Relaxed structures from a DFT study of the etch step (*O)3Si(OH) + HF(g) → (*O)3SiF + H2O(g) (HF replacing OH, with a neighbouring group of the surface as the proton's relay) on α-quartz SiO2(10-10) with 7.6 vicinal silanols per nm²

They can include metastable forms, forms that only their symmetry keeps from distorting, and reference structures, such as a clean host or a free molecule. Many lattices were held, and may come from another functional. Learned potentials proposed many of the starting structures, and made any amorphous part.

A slab (1 F, 21 H, 70 O and 30 Si atoms), relaxed in r2SCAN+rVV10 with the first 50 atoms held:
122
Lattice="11.1211 0 0 0.9374 11.7659 0 0 0 25" pbc="T T F"
O 2.27 1.44 6
O 9.13 3.794 6
O 4.869 6.147 6
O 11.729 8.5 6
O 7.468 10.853 6
H 9.507 0.821 6.15
H 1.326 1.627 6.058
H 5.245 3.174 6.15
H 8.186 3.98 6.058
H 0.985 5.527 6.15
H 3.925 6.333 6.058
H 7.845 7.88 6.15
H 10.785 8.686 6.058
H 3.584 10.234 6.15
H 6.524 11.04 6.058
O 10.154 1.363 6.607
O 5.893 3.716 6.607
O 1.633 6.069 6.607
O 8.493 8.422 6.607
O 4.232 10.776 6.607
Si 2.844 0.477 7.166
Si 9.704 2.83 7.166
Si 5.443 5.183 7.166
Si 1.182 7.536 7.166
Si 8.042 9.889 7.166
O 4.239 1.069 7.729
O 11.099 3.422 7.729
O 6.838 5.776 7.729
O 2.577 8.129 7.729
O 9.437 10.482 7.729
O 1.736 0.404 8.335
O 8.596 2.757 8.335
O 4.335 5.111 8.335
O 11.195 7.464 8.335
O 6.935 9.817 8.335
O 6.589 1.14 8.897
O 2.328 3.493 8.897
O 9.188 5.846 8.897
O 4.928 8.199 8.897
O 11.788 10.553 8.897
Si 5.005 1.33 9.123
Si 0.744 3.684 9.123
Si 7.604 6.037 9.123
Si 3.343 8.39 9.123
Si 10.203 10.743 9.123
Si 8.002 1.723 9.425
Si 3.741 4.076 9.425
Si 10.601 6.429 9.425
Si 6.34 8.782 9.425
Si 2.079 11.135 9.425
O 0.485 5.19 9.65
O 9.007 0.483 9.652
O 4.746 2.835 9.651
O 7.342 7.542 9.656
O 3.084 9.896 9.655
O 4.447 0.284 10.229
O 11.324 2.634 10.227
O 7.068 4.985 10.219
O 2.801 7.344 10.222
O 9.62 9.688 10.197
O 0.934 0.149 10.823
O 7.813 2.504 10.822
O 3.561 4.866 10.817
O 10.386 7.21 10.815
O 6.108 9.559 10.821
Si 0.693 1.643 11.404
Si 7.546 3.994 11.396
Si 3.222 6.335 11.405
Si 10.029 8.679 11.382
Si 5.821 11.038 11.405
O 2.098 2.187 12.003
O 8.91 4.552 12.067
O 11.353 9.256 12.107
O 7.181 11.579 12.085
O 4.549 6.9 12.152
O 1.96 6.228 12.397
O 8.772 8.553 12.386
O 10.668 1.595 12.536
O 6.338 3.929 12.46
O 4.615 10.942 12.488
O 9.597 11.717 13.073
O 2.611 9.297 13.246
O 4.416 2.291 13.251
Si 7.101 0.205 13.386
Si 2.829 2.552 13.399
O 11.214 4.655 13.379
O 6.884 7.004 13.431
Si 9.626 4.884 13.485
Si 1.031 9.576 13.462
Si 5.84 2.954 13.65
Si 5.292 7.218 13.55
Si 4.034 9.967 13.631
Si 10.045 0.599 13.654
Si 1.55 5.293 13.664
Si 8.354 7.648 13.668
O 6.887 1.736 13.831
O 2.63 4.102 13.778
O 9.399 6.439 13.854
O 11.994 11.12 13.886
O 5.059 8.772 13.953
O 2.185 1.708 14.629
O 7.531 11.025 14.636
O 9.04 3.923 14.661
O 4.749 6.245 14.743
O 11.661 8.605 14.685
H 2.425 0.766 14.761
O 5.89 3.768 15.044
H 8.121 4.023 14.952
O 1.756 6.178 15.005
H 3.8 6.263 14.968
H 1.304 7.047 15.013
O 8.53 8.546 15.002
H 10.73 8.639 14.962
H 8.143 9.447 14.961
O 3.881 10.926 14.956
O 9.822 1.31 15.069
H 9.677 2.275 15.098
H 5.457 4.648 15.054
H 7.337 11.5 15.45
H 1.21 2.6 15.65
H 3.457 10.547 15.732
F 0.712 3.28 16.079

A slab (1 F, 19 H, 69 O and 30 Si atoms), relaxed in r2SCAN+rVV10 with the first 50 atoms held:
119
Lattice="11.1211 0 0 0.9374 11.7659 0 0 0 25" pbc="T T F"
O 2.27 1.44 6
O 9.13 3.794 6
O 4.869 6.147 6
O 11.729 8.5 6
O 7.468 10.853 6
H 9.507 0.821 6.15
H 1.326 1.627 6.058
H 5.245 3.174 6.15
H 8.186 3.98 6.058
H 0.985 5.527 6.15
H 3.925 6.333 6.058
H 7.845 7.88 6.15
H 10.785 8.686 6.058
H 3.584 10.234 6.15
H 6.524 11.04 6.058
O 10.154 1.363 6.607
O 5.893 3.716 6.607
O 1.633 6.069 6.607
O 8.493 8.422 6.607
O 4.232 10.776 6.607
Si 2.844 0.477 7.166
Si 9.704 2.83 7.166
Si 5.443 5.183 7.166
Si 1.182 7.536 7.166
Si 8.042 9.889 7.166
O 4.239 1.069 7.729
O 11.099 3.422 7.729
O 6.838 5.776 7.729
O 2.577 8.129 7.729
O 9.437 10.482 7.729
O 1.736 0.404 8.335
O 8.596 2.757 8.335
O 4.335 5.111 8.335
O 11.195 7.464 8.335
O 6.935 9.817 8.335
O 6.589 1.14 8.897
O 2.328 3.493 8.897
O 9.188 5.846 8.897
O 4.928 8.199 8.897
O 11.788 10.553 8.897
Si 5.005 1.33 9.123
Si 0.744 3.684 9.123
Si 7.604 6.037 9.123
Si 3.343 8.39 9.123
Si 10.203 10.743 9.123
Si 8.002 1.723 9.425
Si 3.741 4.076 9.425
Si 10.601 6.429 9.425
Si 6.34 8.782 9.425
Si 2.079 11.135 9.425
O 9.006 0.482 9.652
O 4.747 2.836 9.651
O 0.483 5.189 9.652
O 7.343 7.543 9.655
O 3.084 9.895 9.654
O 4.442 0.285 10.222
O 11.319 2.632 10.219
O 7.058 4.99 10.222
O 2.79 7.344 10.217
O 9.636 9.694 10.211
O 0.95 0.152 10.82
O 7.807 2.506 10.82
O 3.537 4.86 10.816
O 10.395 7.213 10.817
O 6.124 9.568 10.82
Si 0.645 1.632 11.404
Si 7.482 3.979 11.404
Si 3.192 6.326 11.399
Si 10.044 8.68 11.396
Si 5.816 11.044 11.403
O 1.987 2.2 12.105
O 8.815 4.54 12.135
O 11.361 9.258 12.139
O 7.157 11.616 12.102
O 4.517 6.879 12.152
O 10.527 1.527 12.431
O 6.224 3.868 12.406
O 1.914 6.226 12.379
O 8.778 8.552 12.389
O 4.594 10.941 12.465
O 2.608 9.336 13.326
O 9.517 11.705 13.292
O 4.312 2.291 13.385
O 11.159 4.636 13.411
O 6.881 6.973 13.394
Si 7.004 0.208 13.466
Si 2.718 2.549 13.512
Si 9.571 4.892 13.52
Si 5.292 7.217 13.526
Si 1.021 9.601 13.506
Si 4.057 9.972 13.633
Si 10.016 0.611 13.664
Si 5.756 2.963 13.669
Si 1.495 5.315 13.657
Si 8.332 7.654 13.665
O 2.57 4.131 13.819
O 6.808 1.752 13.868
O 9.388 6.454 13.874
O 5.105 8.781 13.88
O 11.975 11.151 13.896
O 2.149 1.648 14.719
O 8.997 3.954 14.73
O 4.744 6.282 14.746
O 11.619 8.638 14.719
O 7.407 11.011 14.683
O 10.056 1.471 15.026
H 1.224 1.689 14.993
H 9.649 2.362 15.016
O 5.908 3.842 15.018
H 8.057 4.016 14.973
H 5.462 4.716 15.038
O 1.655 6.204 14.999
H 3.799 6.312 14.977
H 1.215 7.08 15.014
O 8.467 8.546 15.005
H 10.688 8.69 14.991
H 8.051 9.433 14.999
F 4.044 10.797 14.976
H 6.572 11.234 15.111

A slab (1 F, 19 H, 69 O and 30 Si atoms), relaxed in r2SCAN+rVV10 with the first 50 atoms held:
119
Lattice="11.1211 0 0 0.9374 11.7659 0 0 0 25" pbc="T T F"
O 2.27 1.44 6
O 9.13 3.794 6
O 4.869 6.147 6
O 11.729 8.5 6
O 7.468 10.853 6
H 1.326 1.627 6.058
H 8.186 3.98 6.058
H 3.925 6.333 6.058
H 10.785 8.686 6.058
H 6.524 11.04 6.058
H 9.506 0.821 6.15
H 5.246 3.174 6.15
H 0.985 5.527 6.15
H 7.845 7.88 6.15
H 3.584 10.234 6.15
O 10.154 1.363 6.607
O 5.894 3.716 6.607
O 1.632 6.069 6.607
O 8.493 8.422 6.607
O 4.232 10.776 6.607
Si 2.844 0.477 7.166
Si 9.704 2.83 7.166
Si 5.443 5.183 7.166
Si 1.182 7.536 7.166
Si 8.042 9.89 7.166
O 4.239 1.069 7.729
O 11.099 3.422 7.729
O 6.838 5.776 7.729
O 2.577 8.129 7.729
O 9.437 10.482 7.729
O 1.736 0.404 8.334
O 8.596 2.757 8.334
O 4.335 5.11 8.334
O 11.196 7.464 8.334
O 6.935 9.817 8.334
O 6.589 1.14 8.897
O 2.328 3.493 8.897
O 9.188 5.846 8.897
O 4.928 8.199 8.897
O 11.788 10.552 8.897
Si 5.005 1.33 9.123
Si 0.744 3.684 9.123
Si 7.604 6.037 9.123
Si 3.343 8.39 9.123
Si 10.203 10.743 9.123
Si 8.002 1.723 9.425
Si 3.741 4.076 9.425
Si 10.601 6.429 9.425
Si 6.34 8.782 9.425
Si 2.079 11.135 9.425
O 9.005 0.482 9.653
O 4.746 2.836 9.651
O 0.484 5.19 9.653
O 7.343 7.543 9.656
O 3.084 9.895 9.655
O 4.443 0.285 10.224
O 11.316 2.632 10.217
O 7.057 4.989 10.221
O 2.791 7.343 10.218
O 9.636 9.693 10.211
O 0.95 0.152 10.82
O 7.808 2.506 10.82
O 3.539 4.859 10.816
O 10.396 7.212 10.817
O 6.122 9.567 10.82
Si 0.649 1.634 11.401
Si 7.492 3.981 11.402
Si 3.2 6.327 11.399
Si 10.051 8.682 11.394
Si 5.823 11.045 11.404
O 1.996 2.206 12.09
O 8.832 4.544 12.118
O 4.531 6.88 12.142
O 11.375 9.259 12.125
O 7.173 11.613 12.091
O 10.539 1.534 12.438
O 6.245 3.876 12.418
O 1.93 6.228 12.388
O 8.792 8.558 12.398
O 4.611 10.947 12.477
O 2.621 9.332 13.309
O 9.529 11.702 13.279
O 4.324 2.291 13.359
O 11.171 4.633 13.401
O 6.893 6.968 13.384
Si 7.016 0.203 13.457
Si 2.731 2.545 13.497
Si 9.583 4.889 13.508
Si 5.305 7.213 13.517
Si 1.036 9.598 13.493
Si 4.068 9.968 13.634
Si 10.026 0.606 13.663
Si 5.766 2.959 13.667
Si 1.505 5.31 13.659
Si 8.343 7.649 13.665
O 2.577 4.122 13.823
O 6.813 1.744 13.869
O 9.397 6.448 13.871
O 5.115 8.775 13.878
O 11.986 11.146 13.889
O 2.173 1.628 14.697
O 9.006 3.944 14.711
O 4.756 6.273 14.734
O 11.635 8.631 14.704
O 7.416 11.002 14.669
O 10.056 1.457 15.03
H 1.253 1.673 14.988
H 9.654 2.351 15.015
O 5.9 3.827 15.024
H 8.07 4.016 14.964
H 5.461 4.703 15.038
O 1.658 6.194 15.005
H 3.813 6.311 14.973
H 1.223 7.073 15.012
O 8.467 8.534 15.011
H 10.707 8.69 14.984
H 8.053 9.422 15
F 4.036 10.776 14.986
H 6.617 11.262 15.142

A slab (1 F, 19 H, 69 O and 30 Si atoms), relaxed in r2SCAN+rVV10 with the first 50 atoms held:
119
Lattice="11.1211 0 0 0.9374 11.7659 0 0 0 25" pbc="T T F"
O 2.27 1.44 6
O 9.13 3.794 6
O 4.869 6.147 6
O 11.729 8.5 6
O 7.468 10.853 6
H 9.507 0.821 6.15
H 1.326 1.627 6.058
H 5.245 3.174 6.15
H 8.186 3.98 6.058
H 0.985 5.527 6.15
H 3.925 6.333 6.058
H 7.845 7.88 6.15
H 10.785 8.686 6.058
H 3.584 10.234 6.15
H 6.524 11.04 6.058
O 10.154 1.363 6.607
O 5.893 3.716 6.607
O 1.633 6.069 6.607
O 8.493 8.422 6.607
O 4.232 10.776 6.607
Si 2.844 0.477 7.166
Si 9.704 2.83 7.166
Si 5.443 5.183 7.166
Si 1.182 7.536 7.166
Si 8.042 9.889 7.166
O 4.239 1.069 7.729
O 11.099 3.422 7.729
O 6.838 5.776 7.729
O 2.577 8.129 7.729
O 9.437 10.482 7.729
O 1.736 0.404 8.335
O 8.596 2.757 8.335
O 4.335 5.111 8.335
O 11.195 7.464 8.335
O 6.935 9.817 8.335
O 6.589 1.14 8.897
O 2.328 3.493 8.897
O 9.188 5.846 8.897
O 4.928 8.199 8.897
O 11.788 10.553 8.897
Si 5.005 1.33 9.123
Si 0.744 3.684 9.123
Si 7.604 6.037 9.123
Si 3.343 8.39 9.123
Si 10.203 10.743 9.123
Si 8.002 1.723 9.425
Si 3.741 4.076 9.425
Si 10.601 6.429 9.425
Si 6.34 8.782 9.425
Si 2.079 11.135 9.425
O 9.006 0.483 9.652
O 4.746 2.835 9.651
O 0.485 5.19 9.651
O 7.343 7.543 9.655
O 3.085 9.896 9.655
O 4.444 0.283 10.225
O 11.329 2.635 10.229
O 7.068 4.987 10.22
O 2.795 7.346 10.222
O 9.621 9.689 10.197
O 0.939 0.151 10.822
O 7.809 2.504 10.822
O 3.556 4.867 10.815
O 10.389 7.213 10.815
O 6.108 9.557 10.821
Si 0.695 1.643 11.41
Si 7.524 3.988 11.399
Si 3.205 6.33 11.403
Si 10.026 8.681 11.385
Si 5.809 11.034 11.4
O 2.087 2.188 12.029
O 8.879 4.54 12.097
O 11.337 9.265 12.127
O 7.155 11.574 12.101
O 4.52 6.9 12.166
O 6.294 3.916 12.436
O 1.932 6.217 12.386
O 8.758 8.55 12.376
O 10.65 1.586 12.522
O 4.586 10.926 12.463
O 9.579 11.714 13.062
O 4.389 2.291 13.309
O 2.585 9.31 13.267
Si 7.088 0.211 13.389
O 11.188 4.645 13.423
O 6.871 6.998 13.42
Si 2.792 2.535 13.452
Si 9.599 4.889 13.505
Si 1.004 9.587 13.491
Si 10.023 0.606 13.65
Si 5.281 7.216 13.554
Si 4.022 9.948 13.607
Si 5.821 2.956 13.652
Si 1.533 5.292 13.66
Si 8.337 7.654 13.661
O 6.884 1.749 13.818
O 2.607 4.102 13.795
O 9.386 6.449 13.857
O 5.056 8.775 13.945
O 11.965 11.13 13.915
O 2.124 1.717 14.664
O 9.006 3.955 14.704
O 11.631 8.599 14.697
O 7.513 11.047 14.651
H 2.318 0.788 14.828
O 4.746 6.249 14.753
F 3.879 10.834 14.922
O 9.761 1.35 15.042
H 9.533 2.3 15.02
O 5.929 3.793 15.033
H 8.07 4.038 14.954
O 1.726 6.176 15.005
H 3.799 6.27 14.985
H 1.279 7.048 15.017
O 8.496 8.555 14.994
H 10.703 8.643 14.982
H 8.104 9.454 14.954
H 5.479 4.664 15.054
H 7.409 11.52 15.483
